Relaxed structures from a DFT study of interstitial H in amorphous In-Ga-Zn oxide (In:Ga:Zn = 2:2:1)

They can include metastable forms and reference structures, such as a clean host or a free molecule. Learned potentials proposed many of the starting structures, and made any amorphous part.

A periodic cell (Ga28HIn28O98Zn14, charge +1), relaxed in HSE06:
169
Lattice="12.8194 0 0 0 12.8194 0 0 0 12.8194" pbc="T T T"
Zn 3.671 11.805 0.131
O 4.985 2.538 0.305
O 10.863 2.099 0.574
In 1.4 9.748 0.64
O 3.459 9.856 0.596
Ga 11.964 5.191 0.694
O 0.452 6.521 0.725
O 10.633 6.491 0.844
O 7.879 7.702 0.846
O 12.258 9.339 0.821
O 5.356 12.657 0.786
Zn 9.071 9.419 1.032
O 8.411 4.14 1.094
In 0.354 0.121 1.162
O 2.513 4.092 1.175
Ga 6.651 11.364 1.17
In 2.495 6.242 1.355
O 11.316 11.877 1.391
In 9.551 0.238 1.537
Ga 11.698 7.784 1.643
O 2.155 11.889 1.638
In 8.822 6.037 1.781
O 3.146 1.632 1.909
O 6.979 1.594 1.902
O 8.368 11.323 1.906
Ga 5.124 1.422 2.013
O 11.937 4.289 2.244
O 4.913 7.645 2.238
O 2.143 8.338 2.188
O 5.785 10.164 2.173
Zn 6.697 8.402 2.321
Ga 4.059 9.265 2.276
Ga 11.435 2.516 2.456
O 10.295 8.832 2.457
O 0.12 1.439 2.692
In 7.278 3.402 2.78
Ga 3.122 3.481 2.824
Zn 11.345 10.53 2.888
Ga 2.836 0.106 2.966
O 9.901 1.564 3.008
O 5.023 3.063 3.217
O 3.323 5.489 3.243
O 7.056 5.565 3.163
O 12.447 7.284 3.315
O 4.626 0.198 3.503
Zn 5.232 6.221 3.489
O 9.784 6.048 3.634
Ga 1.005 8.464 3.664
O 0.314 10.167 3.784
O 7.825 8.878 3.862
Zn 8.271 10.798 3.861
O 3.811 10.078 4.001
In 11.904 5.259 4.152
O 2.52 2.688 4.432
O 11.621 2.993 4.447
O 8.528 3.681 4.385
In 9.818 8.036 4.385
O 10.132 10.858 4.392
O 1.919 12.729 4.529
O 6.862 11.827 4.684
In 0.485 1.636 4.798
Ga 8.153 5.474 4.827
Ga 2.535 6.078 4.848
Ga 5.106 11.306 4.754
In 4.724 1.941 4.998
In 9.778 2.198 5.029
O 2.199 7.901 4.96
O 1.024 5.113 5.058
Ga 0.765 11.379 5.101
O 5.207 7.309 5.163
O 12.242 12.641 5.333
Ga 3.982 8.734 5.374
H 3.235 12.624 5.487
O 6.695 1.81 5.65
O 8.47 7.034 5.75
In 7.007 8.525 5.847
Ga 10.614 11.926 5.81
O 9.248 0.359 5.863
O 4.147 12.624 5.907
Ga 7.4 0.156 6
O 6.807 4.832 6.027
O 11.088 8.428 5.97
O 11.199 5.497 6.067
O 5.362 9.89 6.069
O 3.55 5.306 6.162
In 2.134 3.724 6.38
O 1.411 10.578 6.617
O 0.315 2.693 6.686
O 3.885 2.457 6.85
Zn 7.519 3.257 6.774
O 8.34 9.892 6.763
O 9.657 3.04 6.999
Zn 11.523 3.83 6.952
In 5.362 5.899 6.954
O 3.416 8.401 7.137
Ga 10.038 9.373 7.173
O 10.982 10.951 7.335
O 1.858 0.521 7.411
In 11.589 6.91 7.461
Ga 1.712 8.928 7.458
Ga 3.699 0.655 7.573
O 6.881 12.559 7.692
O 6.418 7.538 7.785
Zn 0.286 1.405 8.29
O 0.359 8.01 8.306
Zn 7.775 10.915 8.339
Ga 1.8 11.634 8.254
O 11.222 0.878 8.409
O 2.297 4.171 8.446
O 9.972 7.973 8.433
In 4.916 8.911 8.459
O 3.652 11.885 8.632
O 7.344 2.734 8.666
O 11.946 4.988 8.673
In 9.583 2.023 8.823
Zn 8.092 7.128 8.809
In 4.112 3.288 8.941
O 5.481 4.838 8.901
O 4.738 1.347 9.03
Ga 6.763 0.954 9.107
O 1.948 9.91 9.054
O 6.296 10.102 9.326
In 11.267 11.811 9.28
O 8.628 5.292 9.425
Ga 0.753 4.364 9.455
O 0.553 12.312 9.46
O 9.317 10.683 9.582
O 8.496 0.561 9.748
O 3.948 7.667 9.839
O 0.369 2.623 9.896
Ga 7.106 4.342 9.88
Ga 0.599 9.101 9.966
Ga 4.299 12.478 10.25
In 10.561 5.236 10.304
O 11.892 9.967 10.419
In 10.069 8.783 10.51
O 10.104 3.061 10.618
O 1.388 5.647 10.568
In 3.439 5.816 10.598
O 6.082 0.062 10.655
O 8.226 7.849 10.651
O 11.352 7.098 10.797
O 3.811 3.781 11.039
Zn 1.276 -0.001 11.13
Ga 6.111 10.237 11.123
O 4.325 10.81 11.192
In 8.912 11.961 11.237
O 7.138 3.062 11.357
O 10.992 12.452 11.358
O 6.451 5.629 11.475
O 1.455 8.59 11.539
O 3.168 0.439 11.552
In 11.982 2.36 11.567
Zn 0.316 6.866 11.584
In 3.696 8.629 11.678
O 11.861 4.458 11.883
Ga 7.048 7.315 11.927
O 5.785 8.627 11.951
Zn 5.556 4.135 12.212
In 6.443 1.224 12.327
O 9.9 10.062 12.273
O 7.291 11.006 12.264
In 9.034 2.858 12.432
Ga 11.586 10.883 12.351
O 0.582 11.442 12.417
O 0.893 1.517 12.467
O 3.53 6.678 12.491
O 8.495 0.779 12.626
In 2.87 2.461 12.631

A periodic cell (Ga28HIn28O98Zn14, charge +1), relaxed in r2SCAN:
169
Lattice="12.8194 0 0 0 12.8194 0 0 0 12.8194" pbc="T T T"
Zn 3.675 11.787 0.1
O 4.993 2.54 0.348
O 10.813 2.116 0.577
In 1.405 9.77 0.648
O 3.473 9.853 0.582
Ga 11.977 5.185 0.676
O 0.457 6.534 0.737
O 10.625 6.478 0.8
O 7.861 7.693 0.842
O 5.344 12.639 0.764
O 12.25 9.391 0.902
Zn 9.018 9.422 0.991
O 8.374 4.129 1.097
In 0.362 0.128 1.176
O 2.533 4.106 1.171
Ga 6.623 11.336 1.155
In 2.548 6.269 1.344
O 11.285 11.914 1.354
In 9.48 0.251 1.547
Ga 11.682 7.774 1.617
O 2.143 11.857 1.638
In 8.815 6.03 1.783
O 6.989 1.546 1.931
O 3.12 1.617 1.919
O 8.349 11.3 1.885
Ga 5.117 1.382 2.029
O 11.903 4.302 2.241
O 4.855 7.625 2.226
O 2.128 8.371 2.21
O 5.776 10.127 2.162
Zn 6.665 8.36 2.312
Ga 4.042 9.281 2.292
Ga 11.35 2.544 2.446
O 10.244 8.812 2.403
O 0.034 1.471 2.665
In 7.268 3.379 2.819
Ga 3.143 3.485 2.817
Zn 11.346 10.491 2.768
Ga 2.821 0.072 2.987
O 9.841 1.573 3.026
O 5.026 3.029 3.234
O 7.04 5.579 3.183
O 3.319 5.492 3.259
O 12.4 7.316 3.321
O 4.602 0.127 3.462
Zn 5.22 6.226 3.508
O 9.784 6.078 3.633
Ga 0.962 8.492 3.671
O 7.794 8.857 3.846
O 0.259 10.204 3.825
Zn 8.226 10.771 3.811
O 3.795 10.103 4.033
In 11.849 5.28 4.153
O 10.129 10.814 4.303
O 2.514 2.732 4.427
O 8.577 3.743 4.372
In 9.821 8.075 4.369
O 1.714 12.8 4.431
O 11.577 2.998 4.463
In 0.54 1.787 4.699
O 6.861 11.777 4.669
Ga 2.485 6.09 4.841
Ga 5.054 11.382 4.831
Ga 8.149 5.507 4.853
In 4.76 1.896 5.031
O 2.146 7.917 4.972
In 9.711 2.174 5.05
O 0.975 5.115 5.077
Ga 0.81 11.381 5.129
O 5.202 7.341 5.155
Ga 3.956 8.746 5.379
O 6.822 1.876 5.563
O 12.159 12.663 5.602
O 8.486 7.071 5.77
Ga 10.415 11.772 5.813
O 9.196 0.31 5.87
In 6.995 8.554 5.851
Ga 7.305 0.152 5.981
O 11.111 8.395 5.978
O 4.609 12.797 5.972
O 6.8 4.872 6.066
O 11.125 5.446 6.079
O 3.521 5.355 6.164
O 5.32 9.902 6.155
In 2.164 3.738 6.406
H 12.184 0.154 6.54
O 1.408 10.557 6.63
O 0.343 2.656 6.683
O 8.394 9.935 6.713
Zn 7.503 3.285 6.798
O 3.893 2.485 6.869
Zn 11.559 3.788 6.922
O 9.656 3.037 7.012
In 5.325 5.955 6.982
O 3.39 8.355 7.129
Ga 10.04 9.295 7.198
O 10.989 10.887 7.322
O 1.905 0.461 7.401
Ga 1.687 8.876 7.449
Ga 3.765 0.554 7.472
In 11.581 6.851 7.468
O 6.954 12.567 7.715
O 6.41 7.591 7.794
O 11.329 0.81 8.225
Zn 0.42 1.417 8.34
O 0.334 7.976 8.317
Zn 7.824 10.928 8.323
Ga 1.849 11.588 8.277
In 4.883 9.066 8.398
O 2.303 4.155 8.473
O 9.95 7.925 8.46
O 3.719 11.753 8.578
O 7.252 2.767 8.667
O 11.96 4.952 8.674
In 9.681 1.974 8.777
Zn 8.04 7.135 8.827
In 4.119 3.214 8.939
O 4.72 1.253 9.01
O 5.387 4.892 8.955
Ga 6.788 0.965 9.107
O 1.939 9.86 9.057
O 6.37 10.105 9.32
In 11.304 11.787 9.263
O 8.6 5.298 9.432
Ga 0.77 4.366 9.493
O 0.593 12.311 9.464
O 9.344 10.685 9.573
O 8.547 0.596 9.732
O 3.983 7.718 9.79
O 0.377 2.606 9.907
Ga 7.068 4.35 9.883
Ga 0.585 9.056 9.976
Ga 4.334 12.457 10.199
In 10.559 5.229 10.301
O 11.898 9.971 10.418
In 3.557 5.804 10.506
In 10.08 8.769 10.524
O 6.132 0.039 10.643
O 10.121 3.041 10.583
O 1.46 5.653 10.568
O 8.227 7.843 10.672
O 11.399 7.093 10.789
O 3.833 3.732 11.041
Ga 6.135 10.205 11.11
Zn 1.31 12.818 11.134
O 4.346 10.797 11.16
In 8.906 11.969 11.223
O 11.012 12.513 11.313
O 7.116 3.064 11.355
O 3.199 0.42 11.528
O 6.408 5.626 11.468
In 11.966 2.31 11.575
Zn 0.369 6.835 11.586
O 1.442 8.59 11.564
In 3.69 8.624 11.647
O 11.899 4.437 11.863
Ga 7.03 7.303 11.936
O 5.781 8.622 11.977
Zn 5.544 4.133 12.246
In 6.422 1.22 12.322
O 9.912 10.09 12.266
Ga 11.582 10.935 12.346
O 7.31 10.967 12.267
In 9.01 2.87 12.403
O 3.557 6.655 12.44
O 0.577 11.455 12.404
O 0.905 1.509 12.466
O 8.479 0.776 12.598
In 2.876 2.467 12.626

A periodic cell (Ga28HIn28O98Zn14, charge +1), relaxed in HSE06:
169
Lattice="12.8194 0 0 0 12.8194 0 0 0 12.8194" pbc="T T T"
Zn 3.676 11.798 0.111
O 4.986 2.536 0.325
O 10.833 2.136 0.556
In 1.4 9.759 0.64
O 3.457 9.855 0.586
Ga 11.968 5.201 0.692
O 0.46 6.528 0.74
O 10.631 6.494 0.83
O 7.865 7.677 0.839
O 5.353 12.645 0.771
O 12.261 9.386 0.932
Zn 9.043 9.399 1.007
O 8.398 4.125 1.087
Ga 6.632 11.34 1.141
In 0.363 0.13 1.167
O 2.543 4.106 1.169
In 2.527 6.263 1.357
O 11.296 11.911 1.359
In 9.503 0.232 1.544
Ga 11.689 7.779 1.648
O 2.142 11.879 1.637
In 8.819 6.019 1.775
O 3.122 1.625 1.912
O 6.969 1.573 1.91
O 8.349 11.305 1.879
Ga 5.108 1.39 2.029
O 5.781 10.121 2.121
O 11.907 4.303 2.245
O 4.864 7.633 2.242
O 2.13 8.372 2.206
Zn 6.67 8.365 2.304
Ga 4.05 9.282 2.29
Ga 11.356 2.543 2.429
O 10.257 8.811 2.437
O 0.03 1.465 2.655
In 7.269 3.383 2.794
Ga 3.148 3.484 2.817
Zn 11.359 10.492 2.796
Ga 2.818 0.089 2.988
O 9.85 1.57 3
O 5.02 3.025 3.244
O 7.04 5.56 3.165
O 3.314 5.492 3.253
O 12.43 7.303 3.327
O 4.593 0.154 3.472
Zn 5.22 6.222 3.503
O 9.782 6.064 3.623
Ga 0.983 8.49 3.674
O 0.274 10.195 3.849
Zn 8.223 10.774 3.813
O 7.795 8.857 3.851
O 3.823 10.091 4.038
In 11.871 5.278 4.15
O 10.125 10.857 4.301
O 2.492 2.735 4.411
O 11.577 2.992 4.449
O 8.563 3.716 4.354
In 9.798 8.045 4.373
O 1.698 12.809 4.419
In 0.537 1.796 4.684
O 6.852 11.773 4.685
Ga 8.142 5.483 4.828
Ga 2.499 6.083 4.845
Ga 5.056 11.364 4.874
In 4.763 1.872 5.03
In 9.721 2.174 5.027
O 2.173 7.908 4.961
O 0.991 5.113 5.069
Ga 0.82 11.387 5.134
O 5.206 7.319 5.165
Ga 3.969 8.729 5.383
O 6.8 1.859 5.581
O 12.165 12.657 5.608
O 8.465 7.044 5.746
O 9.196 0.324 5.845
In 6.993 8.53 5.845
Ga 10.419 11.792 5.813
Ga 7.314 0.15 5.987
O 6.815 4.843 6.047
O 11.077 8.401 5.968
O 4.576 12.784 5.982
O 11.166 5.472 6.068
O 3.529 5.344 6.167
O 5.333 9.871 6.155
In 2.164 3.73 6.39
H 12.203 0.144 6.539
O 1.406 10.576 6.643
O 0.34 2.666 6.663
O 8.368 9.899 6.729
O 3.881 2.484 6.849
Zn 7.522 3.262 6.791
Zn 11.55 3.802 6.913
O 9.678 3.012 7
In 5.349 5.903 6.962
O 3.389 8.371 7.137
Ga 10.026 9.302 7.197
O 10.953 10.9 7.327
O 1.885 0.478 7.408
Ga 3.748 0.577 7.481
In 11.59 6.876 7.456
Ga 1.698 8.907 7.466
O 6.975 12.57 7.722
O 6.415 7.539 7.787
O 11.307 0.807 8.251
Zn 0.391 1.426 8.337
O 0.338 7.997 8.305
Zn 7.798 10.905 8.329
Ga 1.837 11.614 8.289
In 4.909 8.961 8.413
O 2.298 4.152 8.454
O 9.965 7.926 8.452
O 3.683 11.821 8.615
O 7.328 2.746 8.669
O 11.957 4.979 8.664
In 9.668 1.978 8.789
Zn 8.062 7.117 8.829
In 4.111 3.236 8.929
O 5.444 4.838 8.914
O 4.737 1.294 8.999
Ga 6.795 0.966 9.112
O 1.933 9.883 9.065
O 6.326 10.089 9.315
In 11.288 11.786 9.271
O 8.618 5.289 9.444
Ga 0.766 4.381 9.459
O 0.572 12.315 9.47
O 9.329 10.676 9.581
O 8.548 0.594 9.753
O 3.968 7.688 9.821
O 0.362 2.635 9.898
Ga 7.091 4.33 9.871
Ga 0.582 9.072 9.972
Ga 4.327 12.488 10.217
In 10.566 5.237 10.29
O 11.889 9.965 10.409
In 10.075 8.771 10.522
O 10.135 3.049 10.588
O 1.432 5.658 10.555
In 3.503 5.811 10.565
O 6.115 0.075 10.652
O 8.23 7.843 10.665
O 11.376 7.095 10.795
O 3.818 3.759 11.032
Ga 6.119 10.217 11.105
Zn 1.296 12.815 11.141
O 4.344 10.818 11.178
In 8.905 11.966 11.223
O 10.989 12.468 11.319
O 7.133 3.061 11.357
O 3.184 0.437 11.535
O 6.417 5.627 11.463
In 11.994 2.379 11.585
Zn 0.346 6.84 11.589
O 1.437 8.592 11.555
In 3.693 8.633 11.662
O 11.884 4.476 11.874
Ga 7.033 7.303 11.924
O 5.781 8.622 11.953
Zn 5.549 4.126 12.217
O 7.304 10.986 12.244
In 6.436 1.226 12.341
O 9.92 10.058 12.277
In 9.024 2.859 12.399
Ga 11.572 10.928 12.351
O 0.569 11.447 12.414
O 0.899 1.52 12.464
O 3.529 6.68 12.468
O 8.491 0.775 12.617
In 2.881 2.464 12.634

A periodic cell (Ga28HIn28O98Zn14, charge +1), relaxed in r2SCAN:
169
Lattice="12.8194 0 0 0 12.8194 0 0 0 12.8194" pbc="T T T"
Zn 3.663 11.783 0.091
O 5.005 2.523 0.37
O 3.447 9.818 0.52
O 10.824 2.064 0.6
In 1.381 9.739 0.621
Ga 11.918 5.16 0.679
O 0.402 6.504 0.728
O 10.586 6.476 0.8
O 7.86 7.718 0.836
O 12.235 9.337 0.812
O 5.348 12.629 0.755
Zn 9.034 9.445 1.023
O 8.372 4.111 1.117
In 0.365 0.111 1.188
O 2.496 4.039 1.204
Ga 6.62 11.333 1.198
In 2.464 6.178 1.316
O 11.301 11.878 1.398
In 9.5 0.247 1.58
Ga 11.656 7.766 1.606
O 2.167 11.834 1.623
In 8.783 6.027 1.78
O 8.351 11.292 1.913
O 7.007 1.52 1.996
O 3.17 1.59 1.961
Ga 5.15 1.366 2.053
O 2.118 8.267 2.145
Ga 4.069 9.158 2.128
O 11.883 4.288 2.248
O 4.947 7.573 2.191
O 5.736 10.118 2.191
Zn 6.715 8.385 2.352
O 10.284 8.851 2.426
Ga 11.414 2.507 2.478
O 0.117 1.46 2.69
In 7.324 3.347 2.856
Ga 3.112 3.434 2.859
Zn 11.374 10.518 2.863
Ga 2.85 0.047 2.983
O 9.875 1.572 3.057
O 3.321 5.469 3.249
O 7.046 5.558 3.187
O 5.034 3.017 3.268
O 12.379 7.276 3.31
O 4.651 12.8 3.389
Zn 5.223 6.179 3.492
O 9.777 6.099 3.624
Ga 0.965 8.396 3.636
H 2.583 10.254 3.703
O 7.846 8.905 3.846
O 3.522 10.027 3.802
O 0.401 10.163 3.751
Zn 8.331 10.817 3.881
In 11.847 5.243 4.17
O 8.645 3.773 4.377
In 9.845 8.076 4.378
O 10.195 10.823 4.409
O 2.501 2.732 4.487
O 11.643 2.991 4.473
O 1.861 12.72 4.473
O 7.037 11.967 4.649
In 0.534 1.644 4.808
Ga 8.167 5.521 4.842
Ga 2.512 6.069 4.836
Ga 5.234 11.626 4.772
O 2.176 7.905 4.963
In 4.843 2.087 5.138
In 9.785 2.221 5.083
O 0.974 5.163 5.111
O 5.19 7.342 5.131
Ga 0.742 11.405 5.119
Ga 3.951 8.753 5.31
O 12.239 12.664 5.375
O 6.905 1.963 5.62
O 5.312 10 5.674
O 8.468 7.082 5.77
In 6.977 8.57 5.805
Ga 10.627 11.924 5.839
O 4.677 0.141 5.952
Ga 7.45 0.257 6.033
O 9.318 0.388 5.958
O 6.791 4.87 6.034
O 11.124 8.422 5.979
O 11.118 5.469 6.089
O 3.527 5.358 6.182
In 2.115 3.773 6.448
O 1.406 10.557 6.601
O 0.32 2.701 6.737
O 8.333 9.908 6.743
O 3.871 2.562 6.924
Zn 7.593 3.37 6.855
Zn 11.542 3.826 6.988
In 5.337 5.938 6.985
O 9.656 3.09 7.054
O 3.468 8.51 7.097
Ga 10.031 9.357 7.16
O 10.996 10.921 7.349
O 1.898 0.506 7.372
Ga 1.719 8.909 7.442
Ga 3.751 0.6 7.454
In 11.583 6.887 7.472
O 6.978 12.581 7.714
O 6.387 7.613 7.767
Ga 1.829 11.618 8.221
Zn 0.321 1.379 8.287
O 0.381 7.974 8.304
Zn 7.811 10.93 8.337
O 11.245 0.871 8.405
O 9.95 7.971 8.432
O 2.312 4.242 8.536
O 3.7 11.798 8.53
In 4.868 8.941 8.55
O 7.284 2.762 8.694
O 11.945 4.973 8.696
In 9.587 1.999 8.825
Zn 8.069 7.152 8.785
O 4.732 1.272 9.011
In 4.122 3.235 8.966
O 5.419 4.886 8.957
O 1.956 9.89 9.05
Ga 6.756 0.954 9.122
O 6.322 10.117 9.314
In 11.283 11.803 9.283
O 8.587 5.306 9.401
O 0.586 12.308 9.438
Ga 0.73 4.334 9.519
O 9.316 10.697 9.591
O 8.482 0.601 9.814
O 3.848 7.614 9.771
O 0.368 2.575 9.91
Ga 7.071 4.361 9.912
Ga 0.589 9.084 9.949
Ga 4.289 12.447 10.173
In 10.525 5.216 10.313
O 11.889 9.966 10.412
In 3.426 5.73 10.539
In 10.058 8.784 10.51
O 10.071 3.049 10.616
O 8.204 7.855 10.639
O 6.084 12.801 10.643
O 1.362 5.581 10.677
O 11.34 7.09 10.784
Zn 1.282 0 11.118
O 3.837 3.707 11.073
Ga 6.094 10.249 11.118
O 4.288 10.774 11.124
In 8.9 11.956 11.263
O 7.103 3.049 11.372
O 11.008 12.501 11.359
O 3.184 0.413 11.522
O 6.459 5.611 11.507
O 1.424 8.563 11.532
In 11.939 2.267 11.564
Zn 0.284 6.859 11.586
In 3.647 8.569 11.621
O 11.829 4.401 11.881
Ga 7.034 7.317 11.928
O 5.739 8.601 11.884
In 6.404 1.197 12.294
Zn 5.561 4.128 12.275
O 9.893 10.091 12.27
O 7.283 10.94 12.3
In 9.005 2.842 12.439
Ga 11.577 10.909 12.367
O 0.576 11.443 12.403
O 0.9 1.491 12.473
O 3.534 6.614 12.455
O 8.453 0.756 12.645
In 2.878 2.425 12.643

A periodic cell (Ga28HIn28O98Zn14, charge +1), relaxed in HSE06:
169
Lattice="12.8194 0 0 0 12.8194 0 0 0 12.8194" pbc="T T T"
Zn 3.667 11.787 0.094
O 4.995 2.522 0.366
O 3.425 9.809 0.514
O 10.843 2.08 0.579
In 1.371 9.725 0.607
Ga 11.91 5.175 0.701
O 0.408 6.492 0.732
O 10.592 6.492 0.827
O 7.861 7.702 0.829
O 12.239 9.33 0.829
O 5.359 12.634 0.757
Zn 9.056 9.428 1.037
O 8.407 4.109 1.098
In 0.368 0.108 1.181
O 2.508 4.028 1.214
Ga 6.628 11.334 1.174
In 2.448 6.164 1.334
O 11.31 11.872 1.401
In 9.529 0.229 1.572
Ga 11.661 7.771 1.635
O 2.163 11.845 1.615
In 8.787 6.02 1.765
O 8.35 11.297 1.901
O 6.979 1.546 1.987
O 3.177 1.581 1.977
Ga 5.138 1.359 2.073
O 2.107 8.258 2.137
Ga 4.069 9.152 2.114
O 5.74 10.099 2.128
O 4.945 7.572 2.195
O 11.884 4.287 2.258
Zn 6.712 8.385 2.338
Ga 11.409 2.506 2.47
O 10.294 8.851 2.456
O 0.09 1.439 2.682
In 7.341 3.354 2.813
Ga 3.098 3.416 2.878
Zn 11.386 10.52 2.89
Ga 2.861 0.027 2.986
O 9.865 1.577 3.028
O 7.033 5.532 3.159
O 5.012 2.995 3.31
O 3.304 5.467 3.255
O 12.4 7.264 3.315
O 4.658 12.755 3.376
Zn 5.21 6.177 3.487
O 9.761 6.088 3.609
Ga 0.979 8.392 3.639
H 2.578 10.218 3.676
O 7.843 8.909 3.842
O 3.513 9.997 3.778
O 0.414 10.155 3.773
Zn 8.333 10.822 3.874
In 11.862 5.239 4.172
O 8.63 3.756 4.353
In 9.812 8.046 4.377
O 10.193 10.868 4.406
O 2.415 2.759 4.477
O 11.629 2.986 4.465
O 1.86 12.726 4.463
O 7.056 11.977 4.678
In 0.522 1.646 4.794
Ga 8.141 5.5 4.811
Ga 2.515 6.07 4.848
Ga 5.255 11.654 4.795
O 2.19 7.903 4.963
In 9.777 2.224 5.064
O 0.97 5.188 5.133
O 5.191 7.338 5.135
Ga 0.765 11.41 5.125
In 4.927 2.124 5.19
Ga 3.956 8.754 5.305
O 12.261 12.662 5.387
O 5.316 10.001 5.629
O 6.952 1.955 5.668
O 8.428 7.059 5.735
In 6.965 8.562 5.789
Ga 10.647 11.935 5.842
O 4.683 0.175 5.953
O 9.346 0.403 5.95
O 6.785 4.83 6.011
O 11.079 8.425 5.963
Ga 7.491 0.249 6.064
O 11.133 5.493 6.077
O 3.532 5.355 6.186
In 2.107 3.768 6.43
O 1.414 10.574 6.614
O 0.312 2.708 6.726
O 8.304 9.874 6.759
O 3.871 2.583 6.906
Zn 7.64 3.381 6.881
Zn 11.537 3.842 6.975
In 5.354 5.901 6.965
O 9.677 3.07 7.056
O 3.483 8.537 7.101
Ga 10.014 9.362 7.158
O 1.898 0.524 7.384
O 10.969 10.924 7.352
Ga 3.748 0.625 7.457
In 11.593 6.91 7.451
Ga 1.739 8.934 7.45
O 7.006 12.586 7.738
O 6.391 7.57 7.754
Ga 1.831 11.639 8.232
Zn 0.303 1.384 8.282
O 0.387 7.993 8.281
Zn 7.784 10.903 8.35
O 11.235 0.852 8.423
O 9.963 7.97 8.423
O 2.305 4.23 8.516
In 4.892 8.843 8.569
O 3.686 11.852 8.555
O 7.336 2.759 8.714
O 11.94 5 8.682
In 9.603 1.995 8.845
Zn 8.09 7.138 8.783
O 5.462 4.851 8.922
O 4.745 1.313 8.997
In 4.117 3.26 8.958
Ga 6.769 0.969 9.136
O 1.956 9.904 9.055
O 6.277 10.097 9.309
In 11.278 11.791 9.291
O 8.602 5.301 9.414
O 0.577 12.307 9.442
Ga 0.723 4.345 9.479
O 9.303 10.688 9.597
O 8.489 0.613 9.842
O 3.836 7.583 9.8
O 0.346 2.601 9.904
Ga 7.087 4.354 9.916
Ga 0.588 9.092 9.937
Ga 4.29 12.477 10.187
In 10.534 5.225 10.3
O 11.884 9.954 10.398
In 10.052 8.785 10.506
O 10.093 3.06 10.622
In 3.371 5.731 10.591
O 8.201 7.86 10.628
O 6.071 0.031 10.653
O 1.329 5.587 10.651
O 11.315 7.092 10.792
O 3.824 3.728 11.068
Ga 6.077 10.248 11.113
O 4.29 10.8 11.144
Zn 1.272 12.816 11.126
In 8.898 11.953 11.26
O 7.115 3.048 11.387
O 10.984 12.449 11.363
O 3.173 0.43 11.526
O 6.469 5.609 11.5
O 1.418 8.561 11.519
In 11.977 2.347 11.587
Zn 0.262 6.859 11.593
In 3.642 8.567 11.631
O 11.814 4.442 11.895
Ga 7.036 7.316 11.914
O 5.731 8.592 11.859
In 6.415 1.206 12.321
Zn 5.556 4.122 12.254
O 9.896 10.058 12.275
O 7.276 10.955 12.27
In 9.021 2.826 12.427
Ga 11.567 10.897 12.371
O 0.565 11.435 12.411
O 0.902 1.501 12.478
O 3.501 6.625 12.477
O 8.461 0.755 12.666
In 2.889 2.417 12.659
